Relaxed crystal structures

Sr2YSbO6 (Fm-3m), relaxed in HSE06:
{"group": "Fm-3m", "cell": {"a": 8.293}, "sites": [["Sr", "8c", 0.25, 0.25, 0.25], ["Y", "4a", 0, 0, 0], ["Sb", "4b", 0.5, 0.5, 0.5], ["O", "24e", 0.2633, 0, 0]]}

SrSb2O6 (P-31m), relaxed in HSE06:
{"group": "P-31m", "cell": {"a": 5.278, "c": 5.415}, "sites": [["Sr", "1a", 0, 0, 0], ["Sb", "2d", "1/3", "2/3", 0.5], ["O", "6k", 0.3771, 0, 0.2972]]}

InSnSbO6 (P312), relaxed in HSE06:
{"group": "P312", "cell": {"a": 5.254, "c": 4.584}, "sites": [["In", "1a", 0, 0, 0], ["Sn", "1d", "1/3", "2/3", 0.5], ["Sb", "1f", "2/3", "1/3", 0.5], ["O", "6l", 0.3547, 0.0102, 0.2663]]}

InSnSbO6 (P312), relaxed in HSE06:
{"group": "P312", "cell": {"a": 5.257, "c": 4.452}, "sites": [["Sn", "1a", 0, 0, 0], ["In", "1d", "1/3", "2/3", 0.5], ["Sb", "1f", "2/3", "1/3", 0.5], ["O", "6l", 0.3444, 0.0217, 0.2561]]}

InSnSbO6 (Cm), relaxed in HSE06:
{"group": "Cm", "cell": {"a": 15.093, "b": 3.179, "c": 4.86, "beta": 93.4}, "sites": [["Sn", "2a", 0, 0, 0], ["In", "2a", 0.6533, 0, 0.5197], ["Sb", "2a", 0.3404, 0, 0.4554], ["O", "2a", 0.0927, 0, 0.3061], ["O", "2a", 0.9014, 0, 0.6648], ["O", "2a", 0.4318, 0, 0.1805], ["O", "2a", 0.5543, 0, 0.8165], ["O", "2a", 0.7844, 0, 0.2654], ["O", "2a", 0.2386, 0, 0.6811]]}

GaSnSbO6 (P312), relaxed in HSE06:
{"group": "P312", "cell": {"a": 5.059, "c": 4.452}, "sites": [["Sn", "1a", 0, 0, 0], ["Ga", "1d", "1/3", "2/3", 0.5], ["Sb", "1f", "2/3", "1/3", 0.5], ["O", "6l", 0.3425, 0.0002, 0.2617]]}

GaSnSbO6 (Cm), relaxed in HSE06:
{"group": "Cm", "cell": {"a": 14.478, "b": 3.09, "c": 4.797, "beta": 92.55}, "sites": [["Sn", "2a", 0, 0, 0], ["Ga", "2a", 0.6457, 0, 0.516], ["Sb", "2a", 0.3295, 0, 0.4585], ["O", "2a", 0.0918, 0, 0.3212], ["O", "2a", 0.8942, 0, 0.6646], ["O", "2a", 0.4253, 0, 0.1752], ["O", "2a", 0.5565, 0, 0.8039], ["O", "2a", 0.769, 0, 0.2665], ["O", "2a", 0.2216, 0, 0.6825]]}

GaSnSbO6 (P312), relaxed in HSE06:
{"group": "P312", "cell": {"a": 5.152, "c": 4.326}, "sites": [["Ga", "1a", 0, 0, 0], ["Sn", "1d", "1/3", "2/3", 0.5], ["Sb", "1f", "2/3", "1/3", 0.5], ["O", "6l", 0.3394, 0.0098, 0.2538]]}
